Relaxed structures: Fm-3m CaTe(100) on Fm-3m PbPo(100)

1 cell of CaTe(100) on 1 of PbPo(100), with [01-1] along [011]; the film is strained by +4.3% and +4.3% in the plane and −1.4% along its normal. The learned potential PET-MAD placed the film on the substrate, for up to three pairs of terminations. DFT then relaxed up to 6 Å on each side of the interface, with the rest of the substrate held and the rest of the film rigid, and the same atoms of each slab alone.

The interface (6 Ca, 7 Pb, 7 Po and 6 Te atoms), relaxed in r2SCAN+rVV10:
26
Lattice="4.6911 0 0 0 4.6911 0 0 0 53.76" pbc="T T F"
Po 2.334 2.355 7.437
Pb 4.669 0.018 7.645
Pb 2.337 2.351 10.627
Po 4.678 0.005 10.732
Pb 0 0 14.1
Po 2.346 2.346 14.1
Po 0 0 17.417
Pb 2.346 2.346 17.417
Pb 0 0 20.734
Po 2.346 2.346 20.734
Pb 2.354 2.301 24.022
Po 0.001 4.634 24.037
Po 2.341 2.225 27.356
Pb 4.677 4.561 27.352
Ca 2.346 2.177 30.613
Te 4.69 4.527 30.593
Te 2.341 2.156 33.743
Ca 4.688 4.5 33.741
Ca 2.342 2.135 36.876
Te 4.687 4.481 36.876
Te 2.342 2.135 40.01
Ca 4.687 4.481 40.01
Te 4.687 4.48 43.129
Ca 2.352 2.14 43.173
Ca 0.002 4.479 46.181
Te 2.344 2.132 46.33

The strained slab of Fm-3m CaTe(100) alone (6 Ca and 6 Te atoms), relaxed in r2SCAN+rVV10:
12
Lattice="4.6911 0 0 0 4.6911 0 0 0 28.8" pbc="T T F"
Te 0 4.447 6.513
Ca 2.348 2.101 6.662
Te 2.343 2.104 9.715
Ca 0 4.45 9.669
Ca 2.344 2.105 12.833
Te 4.689 4.45 12.833
Te 2.344 2.105 15.967
Ca 4.689 4.45 15.967
Ca 2.354 2.109 19.13
Te 4.689 4.449 19.085
Ca 0.004 4.448 22.137
Te 2.346 2.102 22.287
